Relaxed surfaces of YNi2 (Fd-3m)

Miller indices refer to the conventional cell with roughly a = 7.1 Å. A slab's termination, or an adsorbate's site, needn't be the most stable one. Unless it was free, the lattice is the bulk crystal's, which may come from another functional.

A (110) slab with CO added as an adsorbate (1 C, 12 Ni, 1 O and 6 Y atoms), relaxed in RPBE with the first 11 atoms held:
20
Lattice="5.1356 0 0 0 7.2629 0 0 0 23.0035" pbc="T T F"
Ni 3.852 1.872 6.684
Y 1.284 2.522 7.444
Y 3.852 4.676 7.513
Ni 0.003 0.008 7.921
Ni 2.565 0.008 7.921
Ni 1.284 5.322 8.87
Ni 3.852 1.9 9.011
Y 1.284 0.985 10.252
Ni 0.006 3.658 10.252
Ni 2.562 3.658 10.252
Y 3.852 6.291 10.252
Ni 1.281 5.432 11.383
Ni 3.854 1.891 11.484
Ni 2.577 0.007 12.718
Ni 5.122 7.246 12.739
Y 1.272 2.693 13.066
C 1.294 5.924 13.195
Y 3.815 4.876 13.425
Ni 3.85 1.907 13.788
O 1.367 4.851 14.077

A (110) slab (12 Ni and 6 Y atoms), relaxed in RPBE with the first 11 atoms held:
18
Lattice="5.1356 0 0 0 7.2629 0 0 0 23.0035" pbc="T T F"
Ni 3.852 1.872 6.684
Y 1.284 2.522 7.444
Y 3.852 4.676 7.513
Ni 0.003 0.008 7.921
Ni 2.565 0.008 7.921
Ni 1.284 5.322 8.87
Ni 3.852 1.9 9.011
Y 1.284 0.985 10.252
Ni 0.006 3.658 10.252
Ni 2.562 3.658 10.252
Y 3.852 6.291 10.252
Ni 3.852 1.906 11.491
Ni 1.284 5.328 11.635
Ni 0.003 0.018 12.583
Ni 2.563 0.018 12.58
Y 1.282 2.542 13.042
Y 3.851 4.7 13.015
Ni 3.848 1.891 13.815
